Relaxed crystal structures

AlHF2 (C2/c), relaxed in r2SCAN:
{"group": "C2/c", "cell": {"a": 8.128, "b": 4.939, "c": 5.038, "beta": 126.17}, "sites": [["Al", "4c", 0.25, 0.25, 0], ["H", "4e", 0, 0.6786, 0.25], ["F", "8f", 0.2126, 0.0469, 0.2594]]}

PbAlF5 (C2/c), relaxed in r2SCAN:
{"group": "C2/c", "cell": {"a": 7.166, "b": 7.166, "c": 7.134, "beta": 93.41}, "sites": [["Pb", "4e", 0, 0.5067, 0.25], ["Al", "4a", 0, 0, 0], ["F", "4e", 0, 0.9287, 0.25], ["F", "8f", 0.9434, 0.7645, 0.9343], ["F", "8f", 0.7549, 0.051, 1.0011]]}

SrAlF5 (C2/c), relaxed in r2SCAN:
{"group": "C2/c", "cell": {"a": 9.058, "b": 6.585, "c": 7.52, "beta": 114.67}, "sites": [["Sr", "4e", 0, 0.5464, 0.25], ["Al", "4a", 0, 0, 0], ["F", "4e", 0, 0.9466, 0.25], ["F", "8f", 1.0135, 0.7286, 0.9731], ["F", "8f", 0.7874, -0.0191, 0.891]]}

PbAlF5 (P2/c), relaxed in r2SCAN:
{"group": "P2/c", "cell": {"a": 5.122, "b": 4.863, "c": 7.099, "beta": 94.45}, "sites": [["Pb", "2e", 0, 0.0402, 0.25], ["Al", "2b", 0.5, 0.5, 0], ["F", "2f", 0.5, 0.3754, 0.25], ["F", "4g", 0.201, 0.3198, 0.9406], ["F", "4g", 0.3131, 0.2034, 0.5547]]}

Al2H3F3 (R32), relaxed in r2SCAN:
{"group": "R32", "cell": {"a": 4.706, "c": 12.186}, "sites": [["Al", "6c", 0, 0, 0.255], ["H", "9d", 0.591, 0, 0], ["F", "9e", 0.3918, 0, 0.5]]}

AlHF2 (Cc), relaxed in r2SCAN:
{"group": "Cc", "cell": {"a": 8.388, "b": 4.722, "c": 4.907, "beta": 123.24}, "sites": [["Al", "4a", 0.25, 0.2387, 0], ["H", "4a", 0.2067, 0.0439, 0.2489], ["F", "4a", 0.2962, 0.4516, 0.7472], ["F", "4a", 0.0013, 0.6574, 0.2538]]}

Al2H3F3 (P1), relaxed in r2SCAN:
{"group": "P1", "cell": {"a": 4.663, "b": 4.739, "c": 4.972, "alpha": 120.74, "beta": 60.93, "gamma": 117.99}, "sites": [["Al", "1a", 0.006, 0.994, 0], ["Al", "1a", 0.5175, 0.5047, 0.5101], ["H", "1a", 0.1813, 0.6679, 0.7481], ["H", "1a", 0.7647, 0.8352, 0.7522], ["H", "1a", 0.8463, 0.3331, 0.2573], ["F", "1a", 0.2581, 0.1523, 0.2586], ["F", "1a", 0.3504, 0.2578, 0.7647], ["F", "1a", 0.6697, 0.7422, 0.2493]]}

AlHF2 (P1), relaxed in r2SCAN:
{"group": "P1", "cell": {"a": 4.909, "b": 4.75, "c": 7.017, "alpha": 90.05, "beta": 87.59, "gamma": 89.81}, "sites": [["Al", "1a", 0.006, 0.994, 0], ["Al", "1a", 0.4949, 0.5058, 0.0005], ["Al", "1a", 0.9957, 0.0055, 0.5005], ["Al", "1a", 0.5058, 0.4947, 0.5002], ["H", "1a", 0.2819, 0.7802, 0.9575], ["F", "1a", 0.7161, 0.2166, 0.0485], ["H", "1a", 0.2195, 0.2796, 0.0396], ["H", "1a", 0.7811, 0.7197, 0.9577], ["F", "1a", 0.1962, 0.6948, 0.547], ["H", "1a", 0.7987, 0.299, 0.4592], ["F", "1a", 0.3029, 0.1958, 0.4497], ["F", "1a", 0.6963, 0.8035, 0.5492], ["F", "1a", -0.0034, 0.9077, 0.2515], ["F", "1a", 0.0069, 0.0938, 0.7503], ["F", "1a", 0.4982, 0.5949, 0.2516], ["F", "1a", 0.5055, 0.4071, 0.7505]]}

Al2H3F3 (P1), relaxed in r2SCAN:
{"group": "P1", "cell": {"a": 4.907, "b": 4.749, "c": 6.782, "alpha": 90.1, "beta": 87.26, "gamma": 89.83}, "sites": [["Al", "1a", 0.006, 0.994, 0], ["Al", "1a", 0.4944, 0.5038, 0.0006], ["Al", "1a", 0.9964, 0.0049, 0.483], ["Al", "1a", 0.5071, 0.4937, 0.4827], ["H", "1a", 0.2889, 0.7866, 0.9592], ["F", "1a", 0.7079, 0.2072, 0.0497], ["H", "1a", 0.2118, 0.2862, 0.0435], ["H", "1a", 0.7877, 0.7114, 0.9601], ["F", "1a", 0.1939, 0.6905, 0.529], ["H", "1a", 0.8027, 0.3005, 0.4385], ["F", "1a", 0.3075, 0.1912, 0.4312], ["F", "1a", 0.694, 0.8056, 0.535], ["H", "1a", 0.9982, 0.9067, 0.2422], ["F", "1a", 0.0074, 0.0923, 0.7419], ["H", "1a", 0.5011, 0.5951, 0.2424], ["F", "1a", 0.5052, 0.4069, 0.7419]]}
